Relaxed crystal structures

ScTe5 (P21/c), relaxed in r2SCAN:
{"group": "P2_1/n", "cell": {"a": 7.041, "b": 22.585, "c": 5.84, "beta": 93.98}, "sites": [["Sc", "4e", 0.7404, 0.9676, 0.9577], ["Te", "4e", 0.9215, 0.0372, 0.3242], ["Te", "4e", 0.4162, 0.9218, 0.1707], ["Te", "4e", 0.5961, 0.8561, 0.7163], ["Te", "4e", 0.9145, 0.8478, 0.0537], ["Te", "4e", 0.8081, 0.7856, 0.4189]]}
